Relaxed structures from a DFT study of interstitial O in amorphous In-Ga oxide (In:Ga = 1:5)

They can include metastable forms and reference structures, such as a clean host or a free molecule. Learned potentials proposed many of the starting structures, and made any amorphous part.

A periodic cell (Ga60In12O109), relaxed in r2SCAN:
181
Lattice="12.9607 0 0 0 12.9607 0 0 0 12.9607" pbc="T T T"
O 4.934 11.813 0.131
O 12.936 2.288 0.232
Ga 5.463 0.941 0.301
O 3.311 4.996 0.269
Ga 11.976 3.89 0.431
O 10.606 9.854 0.507
Ga 4.54 6.314 0.795
O 7.837 10.725 0.915
Ga 3.107 12.265 0.894
O 5.208 2.916 1.003
O 0.567 4.972 1.007
O 10.797 6.774 0.977
Ga 8.601 12.643 0.975
O 7.884 7.334 1.134
Ga 11.557 11.803 1.114
Ga 9.367 2.95 1.203
O 3.457 7.737 1.204
O 7.909 4.082 1.285
O 1.032 7.964 1.344
In 12.079 8.577 1.39
O 5.568 9.354 1.364
O 2.364 2.681 1.578
Ga 6.122 11.19 1.572
O 4.281 0.575 1.717
O 2.611 10.551 1.655
O 6.865 0.003 1.802
Ga 0.574 1.51 1.827
O 8.919 1.375 1.915
O 1.635 12.921 1.921
O 10.734 4.053 1.971
O 5.835 5.715 2.015
O 12.622 10.575 2.006
O 11.989 0.44 2.184
Ga 6.239 3.901 2.232
O 9.928 11.787 2.183
Ga 1.568 4.179 2.299
Ga 4.043 9.546 2.347
In 9.301 9.748 2.275
Ga 10.26 5.845 2.455
Ga 3.789 2.14 2.56
Ga 2.081 7.351 2.749
Ga 1.154 11.3 2.712
Ga 7.212 7.16 2.878
O 2.603 5.526 3.027
O 4.947 11.145 3.049
O 0.366 2.975 3.097
O 10.861 8.488 3.131
Ga 7.512 1.05 3.271
O 7.728 8.982 3.358
O 8.709 6.106 3.532
O 6.931 2.82 3.622
O 4.533 3.555 3.616
O 3.289 8.563 3.684
In 10.761 0.069 3.805
O 11.531 5.769 3.778
O 0.743 7.408 4.041
O 3.411 1.119 4.121
Ga 4.572 12.537 4.217
In 11.78 3.661 4.277
O 5.899 7.213 4.274
O 8.86 0.636 4.413
Ga 3.635 5.018 4.537
Ga 11.737 7.512 4.506
O 0.834 11.341 4.511
O 6.232 0.316 4.672
O 9.823 3.814 4.983
Ga 7.232 9.463 5.07
O 11.375 1.572 5.183
Ga 5.948 3.117 5.22
Ga 4.329 8.206 5.205
O 10.887 11.408 5.158
Ga 9.434 5.567 5.252
O 3.266 6.599 5.546
Ga 12.437 10.464 5.54
Ga 3.091 2.134 5.632
O 2.489 3.886 5.552
O 7.997 11.008 5.625
O 3.754 11.76 5.614
O 5.306 4.913 5.656
Ga 1.456 7.46 5.732
O 5.514 9.572 5.658
Ga 6.654 6.583 5.826
O 12.389 8.667 5.828
In 9.215 1.982 5.961
O 10.577 6.811 5.958
O 7.902 8.002 6.005
O 12.754 3.666 6.183
Ga 7.081 12.545 6.18
In 1.859 12.128 6.281
O 4.773 2.242 6.414
O 7.968 5.464 6.44
O 7.329 2.784 6.507
O 1.934 9.069 6.52
Ga 9.641 11.498 6.582
O 2.029 1.202 6.741
O 0.589 6.244 6.772
O 3.356 8.847 6.778
Ga 12.016 2.142 6.856
O 8.644 0.126 6.995
Ga 1.288 4.535 6.961
O 0.186 11.137 7.112
O 5.528 7.08 7.228
Ga 4.502 5.554 7.335
O 9.866 9.688 7.28
In 4.46 10.644 7.319
O 10.371 2.46 7.637
Ga 8.767 8.29 7.568
O 5.918 12.198 7.617
Ga 7.503 4.184 7.687
In 11.776 7.074 7.673
O 12.842 1.008 7.994
O 2.93 5.101 8.056
O 2.632 11.346 8.125
O 10.788 11.815 8.096
Ga 5.022 2.552 8.235
O 5.718 4.316 8.311
Ga 1.184 10.204 8.427
Ga 1.58 1.694 8.529
O 1.012 3.553 8.599
O 9.72 7.115 8.629
O 7.482 9.041 8.718
O 12.248 8.882 8.757
Ga 10.899 10.109 8.767
Ga 5.949 7.929 8.887
O 3.377 2.382 9.008
O 8.782 4.284 9.009
Ga 12.145 12.638 8.993
O 4.814 9.438 9.051
O 6.178 1.669 9.373
Ga 9.999 2.814 9.384
O 12.507 6.126 9.439
O 1.834 8.732 9.363
Ga 6.178 12.759 9.359
Ga 2.757 4.091 9.626
Ga 8.751 6.027 9.744
O 6.972 6.466 9.677
O 4.493 6.941 9.779
O 0.181 11.274 9.816
Ga 3.506 8.496 10.008
O 7.748 11.964 9.999
O 1.536 0.828 10.13
Ga 12.765 4.424 10.124
O 10.949 0.402 10.202
O 11.604 3.026 10.194
O 8.743 1.808 10.292
Ga 7.868 10.037 10.254
O 9.9 10.392 10.315
O 4.608 12.313 10.313
In 0.25 7.936 10.48
Ga 5.559 5.573 10.627
Ga 9.187 12.945 10.666
O 4.221 4.27 10.819
Ga 3.131 0.471 10.867
Ga 7.1 2.423 10.925
O 1.498 4.309 10.997
O 6.283 9.969 11.293
O 6.792 4.184 11.369
O 9.222 5.814 11.511
O 11.396 7.968 11.541
O 8.467 8.667 11.51
Ga 4.686 10.836 11.493
Ga 0.739 11.364 11.613
O 1.769 7.097 11.747
O 3.552 9.353 11.69
Ga 10.156 9.302 11.787
In 11.563 1.309 11.944
O 12.128 5.086 11.92
O 3.98 1.618 12.068
O 0.724 9.583 12.083
O 2.438 12.102 12.082
O 6.888 1.131 12.187
Ga 10.845 6.34 12.151
O 5.77 6.585 12.33
Ga 4.035 3.417 12.51
Ga 1.575 5.433 12.472
O 12.415 12.335 12.528
O 9.642 12.818 12.457
O 10.389 2.916 12.666
In 7.612 5.566 12.854
Ga 2.155 8.606 12.872
In 6.877 8.721 12.86

A periodic cell (Ga60In12O109), relaxed in HSE06:
181
Lattice="12.9607 0 0 0 12.9607 0 0 0 12.9607" pbc="T T T"
O 4.926 11.823 0.136
O 12.89 2.263 0.244
Ga 5.443 0.96 0.281
O 3.312 4.982 0.251
Ga 11.951 3.88 0.397
O 10.622 9.85 0.533
Ga 4.535 6.306 0.795
Ga 3.095 12.277 0.907
O 5.197 2.923 0.973
O 0.56 4.951 0.962
O 10.798 6.809 0.978
O 7.841 10.726 0.951
Ga 8.607 12.647 0.993
O 7.851 7.311 1.132
Ga 9.34 2.963 1.187
O 3.449 7.729 1.183
Ga 11.576 11.785 1.159
O 7.874 4.079 1.269
O 1.032 7.971 1.345
In 12.087 8.578 1.422
O 5.558 9.381 1.359
O 2.319 2.665 1.618
Ga 6.117 11.215 1.575
O 4.272 0.593 1.695
O 2.615 10.578 1.685
O 6.872 0.009 1.807
Ga 0.56 1.517 1.841
O 8.912 1.387 1.906
O 10.704 4.085 1.909
O 1.627 12.93 1.939
O 5.807 5.71 2.032
O 12.64 10.566 2.039
O 11.998 0.419 2.221
Ga 6.206 3.898 2.223
O 9.936 11.79 2.197
Ga 1.53 4.184 2.287
Ga 4.045 9.571 2.348
In 9.319 9.761 2.299
Ga 10.279 5.853 2.444
Ga 3.765 2.134 2.56
Ga 2.084 7.354 2.741
Ga 1.163 11.314 2.738
Ga 7.23 7.147 2.884
O 2.568 5.521 3.021
O 0.314 3 3.085
O 10.869 8.493 3.145
O 4.948 11.163 3.051
Ga 7.518 1.056 3.271
O 7.758 8.969 3.364
O 8.732 6.108 3.526
O 6.899 2.811 3.611
O 4.513 3.556 3.584
O 3.313 8.55 3.66
In 10.772 0.07 3.833
O 11.546 5.764 3.765
O 0.751 7.423 4.039
O 3.437 1.112 4.126
Ga 4.594 12.537 4.239
In 11.788 3.675 4.313
O 5.931 7.212 4.282
O 8.877 0.659 4.401
Ga 3.622 5.002 4.516
Ga 11.747 7.506 4.511
O 0.854 11.34 4.534
O 6.258 0.295 4.681
O 9.834 3.816 4.982
Ga 7.251 9.453 5.072
O 11.376 1.574 5.198
Ga 5.958 3.12 5.22
Ga 9.441 5.568 5.244
Ga 4.342 8.197 5.182
O 10.911 11.412 5.174
O 3.276 6.593 5.515
Ga 3.1 2.123 5.635
O 2.495 3.872 5.551
O 5.299 4.9 5.631
O 5.531 9.555 5.649
Ga 12.458 10.46 5.557
O 8.017 10.996 5.625
O 3.77 11.761 5.627
Ga 1.473 7.444 5.723
Ga 6.668 6.599 5.839
O 12.383 8.667 5.83
In 9.223 1.981 5.957
O 10.604 6.785 5.954
O 7.913 8.009 6.033
O 12.76 3.655 6.191
Ga 7.098 12.523 6.187
In 1.88 12.116 6.293
O 4.785 2.234 6.401
O 7.968 5.455 6.413
O 7.345 2.787 6.492
O 1.962 9.041 6.507
Ga 9.661 11.494 6.591
O 2.036 1.186 6.734
O 3.362 8.857 6.728
O 0.587 6.238 6.754
Ga 12.01 2.141 6.871
O 8.662 0.117 6.978
Ga 1.293 4.535 6.955
O 0.215 11.128 7.121
O 5.532 7.055 7.234
Ga 4.513 5.526 7.305
O 9.859 9.701 7.311
In 4.472 10.626 7.307
O 10.361 2.458 7.633
Ga 8.765 8.305 7.6
O 5.936 12.169 7.62
Ga 7.509 4.186 7.67
In 11.785 7.085 7.667
O 12.846 1.015 8.003
O 2.937 5.12 8.037
O 2.655 11.33 8.119
O 10.817 11.814 8.102
Ga 5.028 2.545 8.222
O 5.725 4.3 8.276
Ga 1.592 1.7 8.518
Ga 1.194 10.229 8.456
O 1.024 3.556 8.585
O 9.714 7.101 8.621
O 12.239 8.88 8.765
O 7.483 9.024 8.757
Ga 10.906 10.116 8.784
Ga 5.942 7.918 8.89
O 3.378 2.413 8.97
O 8.774 4.289 8.998
O 4.817 9.432 9.033
Ga 12.146 12.658 9.015
O 6.163 1.649 9.364
Ga 9.992 2.826 9.377
O 12.516 6.138 9.422
O 1.828 8.746 9.371
Ga 6.168 12.741 9.361
Ga 2.746 4.104 9.598
Ga 8.743 6.024 9.742
O 6.964 6.454 9.675
O 4.494 6.963 9.801
O 0.187 11.293 9.832
Ga 3.506 8.516 10.002
O 7.741 11.958 10.009
O 1.571 0.819 10.1
Ga 12.746 4.441 10.12
O 10.942 0.403 10.224
O 11.592 3.05 10.166
O 8.73 1.811 10.268
Ga 7.871 10.035 10.278
O 9.904 10.391 10.325
O 4.608 12.296 10.329
In 0.245 7.932 10.472
Ga 5.55 5.588 10.635
Ga 9.167 -0.001 10.664
O 4.211 4.286 10.791
Ga 3.131 0.452 10.878
Ga 7.089 2.418 10.908
O 1.485 4.329 10.97
O 6.285 9.957 11.315
O 6.775 4.173 11.358
O 9.202 5.841 11.517
O 11.39 7.974 11.525
Ga 4.697 10.829 11.515
O 8.48 8.706 11.555
Ga 0.731 11.359 11.634
O 1.747 7.092 11.743
O 3.539 9.368 11.682
Ga 10.176 9.32 11.805
O 12.078 5.084 11.906
In 11.511 1.263 11.994
O 3.974 1.629 12.047
O 0.729 9.58 12.082
O 2.413 12.121 12.105
O 6.867 1.136 12.171
Ga 10.829 6.362 12.157
O 5.764 6.556 12.337
Ga 4.064 3.429 12.469
Ga 1.591 5.423 12.456
O 9.612 12.827 12.453
O 12.391 12.309 12.553
O 10.363 2.888 12.652
In 7.596 5.557 12.843
Ga 2.149 8.588 12.859
In 6.907 8.754 12.902

A periodic cell (Ga60In12O109, charge -1, net moment 1 μB), relaxed in r2SCAN:
181
Lattice="12.9607 0 0 0 12.9607 0 0 0 12.9607" pbc="T T T"
O 3.268 5.113 0.218
O 4.886 11.803 0.153
Ga 5.475 0.977 0.346
O 0.032 2.428 0.263
O 10.624 10.202 0.27
Ga 11.917 4.002 0.636
O 10.338 5.651 0.792
O 7.766 10.798 0.796
Ga 4.554 6.283 0.865
Ga 3.07 12.311 0.911
O 5.305 2.902 1.006
In 12.241 8.955 1.028
Ga 11.356 11.958 0.959
Ga 8.505 12.69 0.976
O 0.571 5.059 1.148
O 7.883 7.354 1.17
O 3.486 7.76 1.179
O 2.636 2.852 1.371
Ga 9.485 2.942 1.38
O 8.009 4.085 1.384
O 5.554 9.352 1.355
O 1.048 8.059 1.506
Ga 6.082 11.178 1.563
O 4.259 0.567 1.747
O 2.579 10.616 1.707
Ga 0.4 1.519 1.835
O 6.779 12.958 1.835
O 1.583 0.062 1.917
O 8.794 1.377 1.905
O 12.53 10.804 1.929
In 9.186 9.768 2.034
O 11.826 0.514 2.133
O 5.798 5.678 2.133
O 10.578 8.206 2.097
O 11.033 3.481 2.25
Ga 6.339 3.889 2.199
O 9.815 11.793 2.203
Ga 1.692 4.171 2.263
Ga 4.013 9.536 2.34
Ga 10.224 6.417 2.443
Ga 3.744 2.091 2.62
Ga 1.085 11.395 2.708
Ga 7.192 7.207 2.916
Ga 2.069 7.309 2.866
O 2.74 5.518 3.009
O 4.943 11.102 3.082
O 0.665 2.887 3.155
Ga 7.48 1.029 3.302
O 7.714 9.062 3.337
O 6.913 2.802 3.626
O 11.566 5.84 3.576
O 8.736 6.252 3.611
O 4.462 3.428 3.732
O 3.325 8.495 3.657
In 10.733 0.025 3.815
O 3.329 1.045 4.143
In 11.826 3.631 4.181
O 11.796 9.017 4.17
Ga 4.545 12.497 4.242
O 5.926 7.287 4.313
O 8.852 0.645 4.43
O 1.007 7.112 4.374
O 0.808 11.342 4.509
Ga 3.691 4.989 4.553
O 6.199 0.294 4.705
Ga 12.109 7.255 4.675
O 9.885 3.83 5.024
Ga 7.173 9.474 5.058
O 11.419 1.571 5.159
Ga 5.947 3.067 5.218
Ga 9.487 5.574 5.251
Ga 4.232 8.216 5.271
O 10.924 11.482 5.252
Ga 12.402 10.317 5.456
Ga 3.1 2.128 5.635
O 2.548 3.897 5.637
O 5.424 4.873 5.618
O 3.697 11.755 5.64
O 3.457 6.485 5.702
O 5.454 9.536 5.734
O 7.941 11.001 5.683
Ga 6.681 6.601 5.837
In 9.258 1.992 5.955
O 10.819 6.64 5.964
O 7.914 8.045 6.003
O 12.792 3.711 6.123
Ga 1.62 7.616 6.091
O 12.761 8.516 6.188
Ga 7.032 12.536 6.244
In 1.783 12.143 6.277
O 4.781 2.19 6.434
O 8.022 5.497 6.444
O 2.869 8.905 6.432
O 7.355 2.747 6.479
Ga 9.626 11.535 6.587
O 2.031 1.211 6.763
Ga 12.072 2.171 6.816
O 8.615 0.136 7.02
Ga 1.332 4.538 6.998
O 0.759 6.287 7.058
O 0.214 10.972 7.08
Ga 4.495 5.53 7.247
O 9.885 9.711 7.248
O 5.581 7.027 7.29
In 4.327 10.557 7.279
O 10.428 2.416 7.644
Ga 7.492 4.17 7.62
Ga 8.703 8.388 7.589
O 5.863 12.143 7.661
In 11.797 7.065 7.762
O 12.854 0.993 7.981
O 3.011 5.045 8.145
O 10.796 11.846 8.124
Ga 5.035 2.53 8.247
O 2.602 11.402 8.16
O 5.733 4.279 8.277
O 9.678 7.152 8.548
Ga 1.583 1.719 8.552
O 0.949 3.545 8.59
Ga 1.159 10.336 8.568
O 7.415 9.059 8.761
Ga 10.864 10.142 8.759
O 8.797 4.271 8.922
Ga 5.902 7.885 8.938
O 4.671 9.331 8.945
O 12.114 8.854 8.952
O 3.389 2.367 9.054
Ga 12.087 12.719 9.052
O 6.173 1.654 9.413
Ga 9.992 2.817 9.364
O 1.749 8.762 9.378
Ga 6.147 12.744 9.386
Ga 8.72 6.015 9.614
O 12.376 6.138 9.584
Ga 2.942 4.1 9.733
O 6.948 6.46 9.721
O 0.141 11.333 9.88
O 4.489 6.944 9.96
Ga 3.436 8.462 10.038
Ga 12.853 4.401 10.098
O 7.721 11.981 10.094
O 1.519 0.864 10.163
O 11.581 3.087 10.227
O 10.915 0.471 10.257
O 8.739 1.847 10.324
Ga 7.807 10.052 10.3
O 9.828 10.338 10.277
O 4.572 12.305 10.336
In 0.182 7.952 10.562
Ga 9.156 0.047 10.762
Ga 5.623 5.542 10.776
Ga 3.127 0.506 10.89
Ga 7.089 2.44 10.977
O 4.348 4.175 10.961
O 1.586 4.33 10.977
O 6.16 9.879 11.24
O 9.3 5.894 11.321
O 6.965 4.219 11.408
Ga 4.624 10.847 11.529
O 8.408 8.692 11.57
O 3.453 9.382 11.687
Ga 0.701 11.456 11.687
O 1.662 7.144 11.818
Ga 10.108 9.289 11.757
In 11.62 1.532 11.908
O 11.432 7.953 11.94
O 12.34 5.075 11.968
O 3.974 1.595 12.122
Ga 10.907 6.181 12.079
O 2.422 12.113 12.097
O 6.895 1.089 12.195
O 0.661 9.649 12.242
O 5.872 6.532 12.445
Ga 1.449 5.437 12.489
O 12.445 12.541 12.516
O 9.669 12.863 12.538
O 10.384 3.031 12.739
Ga 3.867 3.37 12.749
In 6.723 8.573 12.801
In 7.939 5.533 12.896
Ga 2.182 8.588 12.952

A periodic cell (Ga60In12O109, charge -1, net moment 1 μB), relaxed in HSE06:
181
Lattice="12.9607 0 0 0 12.9607 0 0 0 12.9607" pbc="T T T"
O 3.25 5.105 0.21
O 4.878 11.806 0.158
Ga 5.47 0.998 0.34
O -0.001 2.413 0.267
O 10.646 10.21 0.279
Ga 11.903 4.007 0.632
O 10.394 5.639 0.808
O 7.785 10.818 0.838
Ga 4.54 6.266 0.865
Ga 3.069 12.318 0.92
O 5.311 2.909 0.971
In 12.255 8.957 1.023
Ga 11.389 11.946 1
Ga 8.521 12.689 0.992
O 0.565 5.043 1.121
O 7.859 7.321 1.168
O 3.492 7.76 1.158
O 5.56 9.372 1.344
O 2.64 2.854 1.375
Ga 9.485 2.945 1.389
O 8.011 4.089 1.376
O 1.056 8.055 1.497
Ga 6.088 11.199 1.556
O 4.258 0.58 1.737
O 2.592 10.641 1.74
O 6.781 0.018 1.825
Ga 0.388 1.522 1.84
O 1.583 0.074 1.927
O 8.797 1.38 1.91
O 12.558 10.787 1.945
In 9.207 9.78 2.042
O 5.766 5.646 2.124
O 10.586 8.212 2.073
O 11.844 0.492 2.175
Ga 6.334 3.88 2.174
Ga 1.685 4.173 2.243
O 9.839 11.793 2.215
O 11.035 3.47 2.255
Ga 4.027 9.553 2.336
Ga 10.263 6.426 2.444
Ga 3.712 2.07 2.635
Ga 1.098 11.409 2.726
Ga 7.24 7.213 2.93
Ga 2.078 7.319 2.859
O 2.712 5.517 3.014
O 0.661 2.896 3.144
O 4.96 11.111 3.077
Ga 7.477 1.033 3.3
O 7.757 9.057 3.348
O 6.877 2.793 3.607
O 11.587 5.843 3.59
O 8.777 6.259 3.608
O 3.357 8.484 3.635
O 4.421 3.402 3.745
In 10.729 0.029 3.837
O 3.332 1.019 4.156
In 11.826 3.623 4.18
O 11.777 9.022 4.224
O 5.967 7.274 4.301
Ga 4.563 12.487 4.254
O 8.855 0.666 4.424
O 1.014 7.164 4.364
Ga 3.676 4.976 4.546
O 0.824 11.347 4.525
O 6.214 0.276 4.71
Ga 12.121 7.252 4.694
O 9.898 3.833 5.027
Ga 7.192 9.465 5.063
O 11.411 1.573 5.165
Ga 5.94 3.072 5.211
Ga 9.501 5.574 5.252
Ga 4.232 8.211 5.26
O 10.935 11.492 5.269
Ga 12.42 10.338 5.479
Ga 3.105 2.122 5.637
O 5.414 4.865 5.605
O 3.715 11.732 5.641
O 2.552 3.891 5.657
O 3.468 6.482 5.681
O 5.465 9.513 5.725
O 7.951 10.994 5.686
Ga 6.685 6.605 5.842
In 9.259 1.999 5.951
O 10.831 6.633 5.975
O 7.914 8.046 6.029
O 12.795 3.7 6.11
Ga 1.617 7.628 6.087
O 12.757 8.528 6.193
Ga 7.046 12.525 6.248
In 1.815 12.135 6.283
O 4.789 2.179 6.423
O 8.021 5.491 6.421
O 2.878 8.895 6.418
O 7.362 2.757 6.459
Ga 9.635 11.531 6.599
O 2.034 1.197 6.758
Ga 12.065 2.177 6.819
O 8.63 0.132 7.006
Ga 1.323 4.543 6.993
O 0.745 6.289 7.021
O 0.247 10.982 7.091
Ga 4.488 5.521 7.224
O 5.584 7.009 7.292
O 9.867 9.718 7.279
In 4.348 10.543 7.271
O 10.42 2.425 7.638
Ga 7.49 4.175 7.604
Ga 8.698 8.387 7.615
O 5.879 12.126 7.663
In 11.795 7.069 7.765
O 12.848 1.01 7.991
O 3.004 5.079 8.143
O 10.82 11.833 8.131
Ga 5.035 2.53 8.232
O 5.732 4.271 8.249
O 2.633 11.39 8.151
Ga 1.59 1.728 8.54
O 0.939 3.549 8.576
O 9.666 7.133 8.552
Ga 1.18 10.365 8.588
O 7.415 9.039 8.795
Ga 10.86 10.138 8.778
O 8.785 4.275 8.916
Ga 5.897 7.871 8.938
O 4.674 9.32 8.929
O 3.383 2.409 9.012
O 12.094 8.84 8.965
Ga 12.087 12.732 9.061
O 6.156 1.643 9.401
Ga 9.982 2.824 9.355
O 1.742 8.779 9.388
Ga 6.138 12.734 9.389
Ga 8.71 6.008 9.629
O 12.392 6.137 9.561
Ga 2.939 4.119 9.717
O 6.939 6.448 9.725
O 0.151 11.349 9.892
O 4.489 6.961 9.972
Ga 3.435 8.476 10.028
O 1.553 0.857 10.135
Ga 12.841 4.397 10.089
O 7.713 11.976 10.1
O 11.562 3.091 10.225
O 10.905 0.467 10.268
O 8.725 1.853 10.305
Ga 7.803 10.048 10.324
O 9.819 10.319 10.286
O 4.571 12.291 10.348
In 0.175 7.94 10.549
Ga 9.133 0.062 10.766
Ga 5.609 5.546 10.777
Ga 3.125 0.485 10.907
Ga 7.074 2.441 10.959
O 4.332 4.189 10.956
O 1.576 4.335 10.956
O 9.282 5.91 11.345
O 6.158 9.869 11.262
O 6.953 4.217 11.397
Ga 4.631 10.84 11.545
O 8.404 8.721 11.62
O 3.442 9.39 11.677
Ga 0.689 11.454 11.706
O 1.641 7.139 11.809
Ga 10.112 9.296 11.775
In 11.58 1.524 11.924
O 12.327 5.077 11.948
O 11.429 7.953 11.932
O 3.963 1.599 12.116
Ga 10.899 6.185 12.09
O 2.402 12.121 12.117
O 6.868 1.095 12.167
O 0.661 9.649 12.252
O 5.862 6.524 12.447
Ga 1.435 5.429 12.468
O 12.429 12.538 12.532
O 9.644 12.887 12.532
O 10.374 3.03 12.747
Ga 3.86 3.369 12.743
In 6.709 8.551 12.812
In 7.904 5.52 12.887
Ga 2.181 8.569 12.936

A periodic cell (Ga60In12O109, charge -2), relaxed in r2SCAN:
181
Lattice="12.9607 0 0 0 12.9607 0 0 0 12.9607" pbc="T T T"
O 4.889 11.822 0.136
O 3.236 5.109 0.208
Ga 5.489 1.008 0.347
O 0.041 2.493 0.26
O 10.698 10.181 0.394
Ga 11.88 4.052 0.642
O 10.415 5.573 0.804
O 7.747 10.826 0.79
O 5.34 2.925 0.945
Ga 4.505 6.283 0.866
Ga 11.348 11.975 0.893
Ga 3.083 12.355 0.876
Ga 8.501 12.693 0.976
O 0.556 5.093 1.153
O 7.781 7.278 1.156
O 3.433 7.767 1.182
O 5.531 9.368 1.325
O 2.652 2.869 1.372
Ga 9.485 2.939 1.375
O 8.005 4.092 1.397
O 1.016 8.118 1.541
Ga 6.063 11.195 1.546
O 4.276 0.588 1.744
O 2.608 10.685 1.721
O 6.77 0.006 1.841
Ga 0.363 1.558 1.822
In 12.151 8.998 1.758
O 1.623 0.167 1.913
O 8.771 1.384 1.883
O 10.31 8.087 1.927
O 12.643 10.97 1.855
In 9.117 9.79 2.035
O 11.789 0.556 2.094
O 5.739 5.658 2.144
Ga 6.316 3.88 2.204
Ga 1.694 4.193 2.238
O 9.803 11.798 2.215
O 11.02 3.476 2.273
Ga 4.005 9.552 2.33
Ga 10.166 6.333 2.452
Ga 3.686 2.06 2.645
Ga 1.155 11.509 2.719
Ga 7.159 7.169 2.915
Ga 2.084 7.323 2.858
O 2.752 5.522 3.003
O 0.665 2.916 3.146
O 4.964 11.098 3.092
Ga 7.484 1.025 3.299
O 7.671 9.032 3.334
O 6.92 2.797 3.628
O 11.537 5.894 3.609
O 8.682 6.192 3.626
O 4.466 3.4 3.715
O 3.346 8.504 3.654
In 10.753 12.958 3.803
O 11.886 9.079 3.901
O 3.326 1.013 4.164
In 11.839 3.66 4.186
O 5.919 7.264 4.332
Ga 4.561 12.475 4.267
O 8.871 0.654 4.408
O 1.012 7.126 4.357
Ga 3.706 4.969 4.538
O 0.837 11.363 4.496
O 6.209 0.288 4.719
Ga 12.097 7.384 4.67
O 11.421 1.556 5.148
O 9.919 3.852 5.069
Ga 7.166 9.459 5.062
Ga 5.966 3.049 5.227
O 10.933 11.427 5.223
Ga 9.509 5.6 5.273
Ga 4.238 8.195 5.268
Ga 12.424 10.224 5.36
O 2.563 3.868 5.619
O 5.444 4.848 5.614
Ga 3.117 2.103 5.653
O 3.482 6.455 5.694
O 5.452 9.523 5.743
O 7.956 10.985 5.661
O 3.697 11.749 5.662
Ga 6.698 6.589 5.847
In 9.272 1.984 5.942
O 10.78 6.744 5.96
O 7.917 8.043 6.019
O 12.811 3.685 6.12
Ga 1.596 7.612 6.095
O 12.78 8.473 6.219
Ga 7.047 12.509 6.247
In 1.765 12.118 6.294
O 4.799 2.176 6.444
O 2.882 8.872 6.427
O 7.376 2.741 6.485
O 8.039 5.497 6.467
Ga 9.653 11.512 6.574
O 2.052 1.186 6.78
Ga 12.07 2.156 6.803
O 8.634 0.117 6.997
Ga 1.356 4.512 6.986
O 0.785 6.242 7.04
O 0.186 10.939 7.02
Ga 4.506 5.525 7.234
O 5.602 7.013 7.302
O 9.878 9.71 7.286
In 4.301 10.529 7.289
O 10.431 2.398 7.643
Ga 7.511 4.162 7.631
Ga 8.717 8.366 7.607
In 11.851 7.111 7.744
O 5.876 12.114 7.66
O 12.858 0.984 7.966
O 3.038 5 8.127
O 10.777 11.851 8.135
O 2.556 11.34 8.159
Ga 5.044 2.525 8.259
O 5.752 4.268 8.284
Ga 1.079 10.268 8.531
Ga 1.582 1.705 8.552
O 0.981 3.535 8.592
O 9.7 7.143 8.573
O 7.447 9.042 8.804
Ga 10.849 10.154 8.803
O 8.81 4.263 8.937
O 12.162 8.923 8.94
Ga 5.914 7.885 8.95
O 4.681 9.325 8.955
Ga 12.081 12.723 9.043
O 3.403 2.331 9.068
O 1.753 8.716 9.343
O 6.186 1.631 9.408
Ga 10.002 2.8 9.364
Ga 6.164 12.717 9.383
Ga 8.734 6.012 9.637
O 12.411 6.17 9.552
Ga 2.912 4.073 9.721
O 6.956 6.457 9.746
O 0.137 11.355 9.847
O 4.485 6.935 9.937
Ga 3.425 8.456 10.039
Ga 12.845 4.445 10.089
O 7.743 11.971 10.099
O 10.921 0.506 10.246
O 1.514 0.877 10.174
O 11.596 3.104 10.206
O 8.747 1.834 10.327
Ga 7.851 10.042 10.349
O 4.578 12.296 10.322
O 9.864 10.358 10.355
In 0.172 8.009 10.599
Ga 5.59 5.53 10.749
Ga 9.182 0.033 10.77
Ga 3.139 0.514 10.872
O 4.321 4.166 10.947
Ga 7.093 2.417 10.968
O 1.57 4.331 10.972
O 6.172 9.877 11.241
O 6.935 4.194 11.384
O 9.277 5.862 11.357
Ga 4.624 10.836 11.523
O 8.44 8.736 11.659
O 3.477 9.364 11.693
Ga 0.708 11.462 11.656
O 1.662 7.148 11.825
O 11.393 7.937 11.824
In 11.679 1.575 11.877
O 12.329 5.099 11.948
Ga 10.168 9.309 11.864
O 3.977 1.596 12.119
Ga 10.891 6.217 12.099
O 0.712 9.67 12.118
O 2.43 12.133 12.081
O 6.912 1.071 12.193
O 5.813 6.508 12.429
Ga 1.413 5.449 12.476
O 12.462 12.584 12.468
O 9.686 12.813 12.547
O 10.386 3.007 12.736
Ga 3.865 3.377 12.741
In 6.689 8.539 12.785
In 7.864 5.495 12.871
Ga 2.094 8.623 12.944
